Relaxed structures: Fm-3m YH2(111) on P-6m2 WC(11-20)

7 cells of YH2(111) on 6 of WC(11-20), with [12-3] along [1-103]; the film is strained by +3.6% and +1.0% in the plane and −0.6% along its normal. The learned potential PET-MAD placed the film on the substrate, for up to three pairs of terminations. DFT then relaxed up to 6 Å on each side of the interface, with the rest of the substrate held and the rest of the film rigid, and the same atoms of each slab alone.

The interface (48 C, 56 H, 48 W and 28 Y atoms), relaxed in r2SCAN+rVV10:
180
Lattice="8.4986 5.0315 0 -8.4986 5.0315 0 0 0 35.84" pbc="T T F"
W -2.833 2.423 6.819
W 0 2.423 6.819
W 2.833 2.423 6.819
W -2.833 7.454 6.819
W 0 7.454 6.819
W 2.833 7.454 6.819
C -1.415 0.961 6.852
C 1.417 0.961 6.852
C -4.248 5.992 6.852
C -1.416 5.992 6.852
C 1.417 5.992 6.852
C 4.25 5.992 6.852
W 0.001 0.006 8.116
C -4.25 3.365 8.148
C -1.417 3.365 8.148
C 1.415 3.365 8.148
C 4.248 3.365 8.148
W -5.665 5.037 8.116
W -2.832 5.037 8.116
W 0.001 5.037 8.116
W 2.834 5.037 8.116
W 5.667 5.038 8.116
C -1.417 8.396 8.148
C 1.415 8.396 8.148
W -2.833 2.526 9.617
W 0 2.526 9.617
W 2.833 2.526 9.617
C -7.084 5.867 9.617
C -4.251 5.867 9.617
C -1.418 5.867 9.617
C 1.415 5.867 9.617
C 4.248 5.867 9.617
C 7.08 5.867 9.617
W -2.833 7.557 9.617
W 0 7.557 9.617
W 2.833 7.557 9.617
W 0.001 0 11.062
C -4.252 3.351 11.066
C -1.419 3.351 11.066
C 1.414 3.351 11.066
C 4.247 3.351 11.066
W -5.665 5.031 11.062
W -2.832 5.031 11.062
W 0.001 5.031 11.062
W 2.834 5.031 11.062
W 5.667 5.031 11.062
C -1.419 8.382 11.066
C 1.414 8.382 11.066
C -1.417 0.839 12.517
C 1.412 0.837 12.513
W -2.834 2.516 12.53
W -0.004 2.513 12.525
W 2.831 2.514 12.52
C -4.247 5.875 12.505
C -1.415 5.876 12.507
C 1.416 5.874 12.508
C 4.248 5.875 12.512
W 0 7.55 12.534
W -2.831 7.551 12.526
W 2.832 7.551 12.532
W -2.832 5.035 13.945
W -0.005 5.037 13.946
W 2.834 5.042 13.946
C -1.423 3.342 13.983
C 1.408 3.344 13.967
C -4.247 3.35 13.989
C 4.257 3.356 13.967
W -5.668 5.034 13.957
W 5.666 5.04 13.963
W 8.495 5.029 13.972
C -1.411 8.384 13.999
C 1.418 8.382 13.999
C 1.397 0.842 15.419
W 2.827 2.511 15.428
C -4.229 5.901 15.382
C -1.405 5.884 15.395
C 1.412 5.899 15.377
C 4.246 5.883 15.415
W -2.836 2.53 15.491
W -0.014 2.488 15.471
C 7.058 5.853 15.468
W -2.83 7.582 15.476
W 0.003 7.551 15.507
W 2.837 7.562 15.484
C 1.422 3.413 16.748
C 4.201 3.43 16.741
W 0.014 4.956 16.722
W 2.808 4.955 16.729
C -4.2 3.542 16.756
C -1.388 3.466 16.826
W -5.652 5.049 16.771
W -2.828 5.067 16.775
C 1.451 8.501 16.845
W -0.017 9.995 16.839
W 5.59 4.997 16.856
C -1.427 8.463 16.927
H 1.427 5.59 17.943
H -5.835 6.155 18.377
H -2.343 5.654 18.503
H 5.218 4.542 18.668
Y -3.927 7.29 18.833
Y 0.898 2.568 18.913
Y -0.334 6.824 18.935
Y -2.608 3.359 19.139
Y -6.329 4.213 19.414
Y 3.495 5.804 19.417
H -4.653 2.85 19.54
Y 7.101 4.948 19.53
H -1.003 2.07 19.709
H 2.902 3.559 19.826
H -0.599 4.41 19.836
H -2.022 7.824 19.94
H -4.269 5.083 20.019
H 1.721 7.033 19.962
H 0.724 0.676 20.109
H 5.455 6.384 20.117
H 0.162 8.573 20.114
H 1.001 2.843 21.398
H -0.272 6.453 21.397
H -3.876 7.153 21.438
H -2.629 3.559 21.456
H -6.263 4.26 21.625
H 3.398 5.718 21.61
H 7.094 5.04 21.705
Y 3.035 3.542 22.185
Y -0.584 4.324 22.171
Y -4.232 5.039 22.239
Y -1.88 7.878 22.249
Y 0.637 0.746 22.319
Y 5.434 6.426 22.331
Y 1.745 7.142 22.285
H -1.005 2.178 22.94
H -4.677 2.867 22.94
H 1.408 5.011 22.918
H -2.211 5.736 22.906
H -5.841 6.466 22.938
H 5.042 4.295 22.976
H 0.183 8.624 22.965
H 0.601 0.713 24.474
H 3.029 3.588 24.474
H -0.613 4.306 24.474
H -4.255 5.025 24.474
H 5.458 6.463 24.474
H 1.815 7.181 24.474
H -1.827 7.9 24.474
Y -1.011 2.158 25.201
Y -4.653 2.877 25.201
Y 5.059 4.314 25.201
Y 1.417 5.033 25.201
Y -2.225 5.752 25.201
Y -5.867 6.471 25.201
Y 0.203 8.627 25.201
H 1.018 2.887 25.945
H -2.624 3.606 25.945
H -6.266 4.325 25.945
H 7.089 5.044 25.945
H 3.446 5.763 25.945
H -0.196 6.481 25.945
H -3.838 7.2 25.945
H -1.001 2.163 27.504
H -4.643 2.882 27.504
H 5.07 4.319 27.504
H 1.427 5.038 27.504
H -2.215 5.757 27.504
H -5.857 6.476 27.504
H 0.213 8.632 27.504
Y 1.031 2.889 28.134
Y -2.611 3.608 28.134
Y -6.254 4.327 28.134
Y 7.101 5.045 28.134
Y 3.459 5.764 28.134
Y -0.183 6.483 28.134
Y -3.825 7.202 28.134
H 0.626 0.736 29.036
H 3.055 3.611 29.036
H -0.588 4.33 29.036
H -4.23 5.048 29.036
H 5.483 6.486 29.036
H 1.84 7.205 29.036
H -1.802 7.924 29.036

The strained slab of Fm-3m YH2(111) alone (56 H and 28 Y atoms), relaxed in r2SCAN+rVV10:
84
Lattice="8.4986 5.0315 0 -8.4986 5.0315 0 0 0 24" pbc="T T F"
H -1.054 2.08 6.729
H -4.696 2.799 6.729
H 5.017 4.236 6.729
H 1.375 4.955 6.729
H -2.268 5.674 6.729
H -5.91 6.393 6.729
H 0.16 8.549 6.729
Y 0.974 2.8 7.646
Y -2.669 3.518 7.646
Y -6.311 4.237 7.646
Y 7.044 4.956 7.646
Y 3.402 5.675 7.646
Y -0.24 6.394 7.646
Y -3.883 7.112 7.646
H 0.578 0.66 8.222
H 3.006 3.535 8.222
H -0.636 4.254 8.222
H -4.278 4.973 8.222
H 5.435 6.41 8.222
H 1.792 7.129 8.222
H -1.85 7.848 8.222
H 0.979 2.818 9.808
H -2.663 3.537 9.808
H -6.306 4.255 9.808
H 7.049 4.974 9.808
H 3.407 5.693 9.808
H -0.235 6.412 9.808
H -3.878 7.131 9.808
Y 0.585 0.675 10.506
Y 3.013 3.55 10.506
Y -0.629 4.269 10.506
Y -4.271 4.988 10.506
Y 5.442 6.425 10.506
Y 1.799 7.144 10.506
Y -1.843 7.863 10.506
H -1.021 2.12 11.263
H -4.664 2.839 11.263
H 5.049 4.276 11.263
H 1.407 4.995 11.263
H -2.235 5.714 11.263
H -5.878 6.432 11.263
H 0.193 8.589 11.263
H 0.582 0.675 12.759
H 3.01 3.55 12.759
H -0.632 4.269 12.759
H -4.275 4.988 12.759
H 5.438 6.425 12.759
H 1.796 7.144 12.759
H -1.846 7.863 12.759
Y -1.031 2.12 13.486
Y -4.673 2.839 13.486
Y 5.04 4.277 13.486
Y 1.398 4.996 13.486
Y -2.245 5.714 13.486
Y -5.887 6.433 13.486
Y 0.183 8.59 13.486
H 0.999 2.85 14.23
H -2.644 3.569 14.23
H -6.286 4.288 14.23
H 7.069 5.006 14.23
H 3.427 5.725 14.23
H -0.216 6.444 14.23
H -3.858 7.163 14.23
H -1.02 2.126 15.789
H -4.662 2.844 15.789
H 5.05 4.282 15.789
H 1.408 5.001 15.789
H -2.234 5.719 15.789
H -5.877 6.438 15.789
H 0.194 8.595 15.789
Y 1.011 2.852 16.419
Y -2.631 3.57 16.419
Y -6.273 4.289 16.419
Y 7.082 5.008 16.419
Y 3.44 5.727 16.419
Y -0.203 6.446 16.419
Y -3.845 7.164 16.419
H 0.607 0.699 17.322
H 3.035 3.574 17.322
H -0.607 4.292 17.322
H -4.25 5.011 17.322
H 5.463 6.449 17.322
H 1.821 7.168 17.322
H -1.821 7.886 17.322
